Relaxed structures: Fm-3m NbN(100) on Fm-3m Rb2Te(111)

14 cells of NbN(100) on 4 of Rb2Te(111), with [011] along [10-1]; the film is strained by −3.6% and −4.6% in the plane and +1.7% along its normal. The learned potential PET-MAD placed the film on the substrate, for up to three pairs of terminations. DFT then relaxed up to 6 Å on each side of the interface, with the rest of the substrate held and the rest of the film rigid, and the same atoms of each slab alone.

The interface (84 N, 84 Nb, 32 Rb and 16 Te atoms), relaxed in r2SCAN+rVV10:
216
Lattice="6.0023 0 0 0 20.7924 0 0 0 44.8" pbc="T T F"
Rb 6 3.47 7.003
Rb 2.999 8.668 7.003
Rb 6 13.866 7.003
Rb 2.999 19.064 7.003
Te 6 0.004 8.184
Te 2.999 5.203 8.184
Te 6 10.401 8.184
Te 2.999 15.599 8.184
Rb 3.005 1.74 9.451
Rb 0.004 6.938 9.451
Rb 3.005 12.136 9.451
Rb 0.004 17.334 9.451
Rb 0 0 11.886
Rb 3.001 5.198 11.886
Rb 0 10.396 11.886
Rb 3.001 15.594 11.886
Te 3.001 1.733 13.111
Te 0 6.931 13.111
Te 3.001 12.129 13.111
Te 0 17.327 13.111
Rb 0 3.465 14.337
Rb 3.001 8.664 14.337
Rb 0 13.862 14.337
Rb 3.001 19.06 14.337
Rb 3.001 1.733 16.787
Rb 0 6.931 16.787
Rb 3.001 12.129 16.787
Rb 0 17.327 16.787
Te 0 3.465 18.012
Te 3.001 8.664 18.012
Te 0 13.862 18.012
Te 3.001 19.06 18.012
Rb 0 0 19.238
Rb 3.001 5.198 19.238
Rb 0 10.396 19.238
Rb 3.001 15.594 19.238
Rb 5.997 3.465 21.697
Rb 2.997 8.694 21.688
Rb 5.997 13.906 21.698
Rb 2.995 19.041 21.716
Te 2.995 5.237 22.836
Te 5.994 0.007 22.915
Te 5.996 10.406 22.857
Te 2.995 15.619 22.906
Rb 5.998 6.977 23.445
Rb 2.994 1.754 23.451
Rb 2.996 12.135 23.611
Rb 5.998 17.309 23.796
N 1.498 2.111 26.187
N 4.457 2.112 26.186
N 1.475 8.09 26.18
N 4.479 8.09 26.18
N 1.448 5.104 26.285
N 4.506 5.103 26.289
N 1.506 11.095 26.311
N 4.448 11.093 26.308
Nb 2.977 6.591 26.547
Nb 5.979 9.61 26.528
N 1.469 14.032 26.533
N 4.486 14.031 26.527
N 1.494 19.919 26.492
N 4.461 19.921 26.487
Nb 5.978 0.64 26.616
Nb 2.977 3.628 26.575
Nb 5.979 3.567 26.556
Nb 5.978 6.62 26.637
Nb 2.977 9.572 26.592
Nb 2.978 0.647 26.723
N 1.456 16.99 26.674
N 4.499 16.99 26.667
Nb 5.977 12.516 26.785
Nb 2.978 12.556 26.853
Nb 2.979 15.491 26.936
Nb 5.976 15.466 27.001
Nb 2.98 18.474 26.964
Nb 5.977 18.524 26.998
Nb 1.469 2.152 28.608
Nb 4.485 2.152 28.608
Nb 1.504 5.126 28.61
Nb 4.45 5.127 28.61
Nb 1.473 8.057 28.585
Nb 4.481 8.057 28.585
N 5.978 3.655 28.7
N 2.977 9.547 28.738
N 5.978 9.539 28.742
Nb 1.467 11.026 28.692
Nb 4.487 11.027 28.692
N 2.977 3.618 28.758
N 2.977 6.61 28.794
N 5.979 6.575 28.797
N 2.977 0.661 28.872
N 5.978 0.685 28.878
Nb 1.498 14.014 28.905
Nb 4.456 14.011 28.903
Nb 1.452 19.978 28.854
Nb 4.502 19.978 28.854
N 2.976 12.499 29.028
N 5.979 12.533 28.988
Nb 1.491 16.989 28.968
Nb 4.463 16.99 28.968
N 2.978 15.513 29.225
N 5.977 15.504 29.194
N 2.977 18.498 29.182
N 5.978 18.454 29.21
N 1.473 2.246 30.797
N 4.481 2.247 30.797
N 1.477 5.128 30.792
N 4.478 5.128 30.792
N 1.477 8.034 30.776
N 4.478 8.034 30.776
N 1.472 10.913 30.868
N 4.482 10.912 30.87
N 1.473 20.121 31.039
N 4.48 20.121 31.038
N 1.474 13.886 31.117
N 4.48 13.882 31.11
N 1.479 17.01 31.36
N 4.475 17.013 31.354
Nb 2.977 0.842 31.5
Nb 5.977 0.843 31.504
Nb 2.977 3.703 31.477
Nb 5.978 3.704 31.483
Nb 2.977 6.578 31.468
Nb 5.978 6.576 31.466
Nb 2.978 9.441 31.488
Nb 5.979 9.439 31.488
Nb 2.977 12.341 31.509
Nb 5.98 12.344 31.513
Nb 2.976 18.648 31.542
Nb 5.977 18.645 31.545
Nb 2.982 15.377 31.558
Nb 5.973 15.386 31.555
N 2.977 0.663 33.683
N 5.978 0.663 33.683
Nb 1.477 2.149 33.682
Nb 4.478 2.149 33.682
N 2.977 3.634 33.683
N 5.978 3.634 33.683
Nb 1.477 5.12 33.682
Nb 4.478 5.12 33.682
N 2.977 6.604 33.683
N 5.978 6.604 33.683
Nb 1.477 8.09 33.682
Nb 4.478 8.09 33.682
N 2.977 9.574 33.683
N 5.978 9.574 33.683
Nb 1.477 11.06 33.682
Nb 4.478 11.06 33.682
N 2.977 12.545 33.683
N 5.978 12.545 33.683
Nb 1.477 14.031 33.682
Nb 4.478 14.031 33.682
N 2.977 15.515 33.683
N 5.978 15.515 33.683
Nb 1.477 17.001 33.682
Nb 4.478 17.001 33.682
N 2.977 18.485 33.683
N 5.978 18.485 33.683
Nb 1.477 19.971 33.682
Nb 4.478 19.971 33.682
N 1.478 2.147 35.873
N 4.479 2.147 35.873
N 1.478 5.118 35.873
N 4.479 5.118 35.873
N 1.478 8.088 35.873
N 4.479 8.088 35.873
N 1.478 11.058 35.873
N 4.479 11.058 35.873
N 1.478 14.029 35.873
N 4.479 14.029 35.873
N 1.478 16.999 35.873
N 4.479 16.999 35.873
N 1.478 19.969 35.873
N 4.479 19.969 35.873
Nb 2.978 0.663 36.136
Nb 5.979 0.663 36.136
Nb 2.978 3.633 36.136
Nb 5.979 3.633 36.136
Nb 2.978 6.604 36.136
Nb 5.979 6.604 36.136
Nb 2.978 9.574 36.136
Nb 5.979 9.574 36.136
Nb 2.978 12.544 36.136
Nb 5.979 12.544 36.136
Nb 2.978 15.515 36.136
Nb 5.979 15.515 36.136
Nb 2.978 18.485 36.136
Nb 5.979 18.485 36.136
Nb 1.483 2.141 38.069
Nb 4.484 2.141 38.069
Nb 1.483 5.111 38.069
Nb 4.484 5.111 38.069
Nb 1.483 8.082 38.069
Nb 4.484 8.082 38.069
Nb 1.483 11.052 38.069
Nb 4.484 11.052 38.069
Nb 1.483 14.022 38.069
Nb 4.484 14.022 38.069
Nb 1.483 16.993 38.069
Nb 4.484 16.993 38.069
Nb 1.483 19.963 38.069
Nb 4.484 19.963 38.069
N 2.984 0.657 38.392
N 5.985 0.657 38.392
N 2.984 3.628 38.392
N 5.985 3.628 38.392
N 2.984 6.598 38.392
N 5.985 6.598 38.392
N 2.984 9.568 38.392
N 5.985 9.568 38.392
N 2.984 12.539 38.392
N 5.985 12.539 38.392
N 2.984 15.509 38.392
N 5.985 15.509 38.392
N 2.984 18.479 38.392
N 5.985 18.479 38.392

The strained slab of Fm-3m NbN(100) alone (84 N and 84 Nb atoms), relaxed in r2SCAN+rVV10:
168
Lattice="6.0023 0 0 0 20.7924 0 0 0 25.6" pbc="T T F"
N 1.44 2.184 6.546
N 4.44 2.184 6.544
N 1.44 5.156 6.529
N 4.441 5.156 6.53
N 1.44 8.128 6.546
N 4.442 8.129 6.547
N 1.441 11.099 6.577
N 4.442 11.099 6.58
N 1.441 14.069 6.606
N 4.441 14.068 6.607
N 1.44 17.037 6.608
N 4.441 17.036 6.607
N 1.439 20.005 6.582
N 4.441 20.006 6.58
Nb 2.94 0.702 6.929
Nb 5.94 0.703 6.929
Nb 2.94 3.672 6.902
Nb 5.941 3.671 6.902
Nb 2.94 6.641 6.903
Nb 5.942 6.64 6.902
Nb 2.941 9.61 6.929
Nb 5.943 9.611 6.928
Nb 2.941 12.581 6.96
Nb 5.944 12.582 6.961
Nb 2.941 15.553 6.975
Nb 5.942 15.552 6.976
Nb 2.94 18.523 6.962
Nb 5.94 18.523 6.961
Nb 1.439 2.188 8.924
Nb 4.442 2.187 8.924
Nb 1.44 5.156 8.911
Nb 4.441 5.156 8.911
Nb 1.441 8.124 8.924
Nb 4.44 8.124 8.924
Nb 1.44 11.094 8.952
Nb 4.441 11.094 8.951
Nb 1.439 14.065 8.974
Nb 4.442 14.066 8.975
Nb 1.441 17.038 8.975
Nb 4.44 17.039 8.975
Nb 1.441 20.01 8.953
Nb 4.44 20.01 8.953
N 2.94 0.703 9.126
N 5.942 0.701 9.127
N 2.94 3.671 9.094
N 5.941 3.672 9.096
N 2.941 6.64 9.096
N 5.942 6.641 9.095
N 2.941 9.61 9.127
N 5.942 9.608 9.125
N 2.941 12.58 9.161
N 5.941 12.579 9.164
N 2.941 15.551 9.18
N 5.942 15.553 9.18
N 2.94 18.524 9.166
N 5.942 18.524 9.163
N 1.441 2.203 11.119
N 4.443 2.203 11.118
N 1.441 5.156 11.104
N 4.441 5.156 11.104
N 1.439 8.108 11.119
N 4.44 8.108 11.119
N 1.438 11.074 11.152
N 4.44 11.074 11.153
N 1.439 14.056 11.184
N 4.44 14.056 11.184
N 1.44 17.047 11.185
N 4.441 17.047 11.185
N 1.441 20.03 11.155
N 4.442 20.03 11.155
Nb 2.943 0.733 11.735
Nb 5.944 0.734 11.735
Nb 2.942 3.685 11.73
Nb 5.944 3.685 11.73
Nb 2.94 6.627 11.73
Nb 5.941 6.627 11.73
Nb 2.938 9.579 11.735
Nb 5.939 9.579 11.735
Nb 2.938 12.555 11.742
Nb 5.939 12.554 11.742
Nb 2.94 15.551 11.745
Nb 5.94 15.552 11.745
Nb 2.941 18.549 11.742
Nb 5.943 18.549 11.742
N 2.941 0.699 13.923
N 5.942 0.699 13.923
Nb 1.441 2.185 13.922
Nb 4.442 2.185 13.922
N 2.941 3.669 13.923
N 5.942 3.669 13.923
Nb 1.441 5.155 13.922
Nb 4.442 5.155 13.922
N 2.941 6.64 13.923
N 5.942 6.64 13.923
Nb 1.441 8.126 13.922
Nb 4.442 8.126 13.922
N 2.941 9.61 13.923
N 5.942 9.61 13.923
Nb 1.441 11.096 13.922
Nb 4.442 11.096 13.922
N 2.941 12.58 13.923
N 5.942 12.58 13.923
Nb 1.441 14.066 13.922
Nb 4.442 14.066 13.922
N 2.941 15.55 13.923
N 5.942 15.55 13.923
Nb 1.441 17.037 13.922
Nb 4.442 17.037 13.922
N 2.941 18.521 13.923
N 5.942 18.521 13.923
Nb 1.441 20.007 13.922
Nb 4.442 20.007 13.922
N 1.442 2.183 16.113
N 4.443 2.183 16.113
N 1.442 5.153 16.113
N 4.443 5.153 16.113
N 1.442 8.123 16.113
N 4.443 8.123 16.113
N 1.442 11.094 16.113
N 4.443 11.094 16.113
N 1.442 14.064 16.113
N 4.443 14.064 16.113
N 1.442 17.035 16.113
N 4.443 17.035 16.113
N 1.442 20.005 16.113
N 4.443 20.005 16.113
Nb 2.942 0.698 16.376
Nb 5.943 0.698 16.376
Nb 2.942 3.669 16.376
Nb 5.943 3.669 16.376
Nb 2.942 6.639 16.376
Nb 5.943 6.639 16.376
Nb 2.942 9.61 16.376
Nb 5.943 9.61 16.376
Nb 2.942 12.58 16.376
Nb 5.943 12.58 16.376
Nb 2.942 15.55 16.376
Nb 5.943 15.55 16.376
Nb 2.942 18.52 16.376
Nb 5.943 18.52 16.376
Nb 1.447 2.176 18.309
Nb 4.448 2.176 18.309
Nb 1.447 5.147 18.309
Nb 4.448 5.147 18.309
Nb 1.447 8.117 18.309
Nb 4.448 8.117 18.309
Nb 1.447 11.087 18.309
Nb 4.448 11.087 18.309
Nb 1.447 14.058 18.309
Nb 4.448 14.058 18.309
Nb 1.447 17.028 18.309
Nb 4.448 17.028 18.309
Nb 1.447 19.998 18.309
Nb 4.448 19.998 18.309
N 2.948 0.693 18.632
N 5.949 0.693 18.632
N 2.948 3.663 18.632
N 5.949 3.663 18.632
N 2.948 6.633 18.632
N 5.949 6.633 18.632
N 2.948 9.604 18.632
N 5.949 9.604 18.632
N 2.948 12.574 18.632
N 5.949 12.574 18.632
N 2.948 15.544 18.632
N 5.949 15.544 18.632
N 2.948 18.515 18.632
N 5.949 18.515 18.632
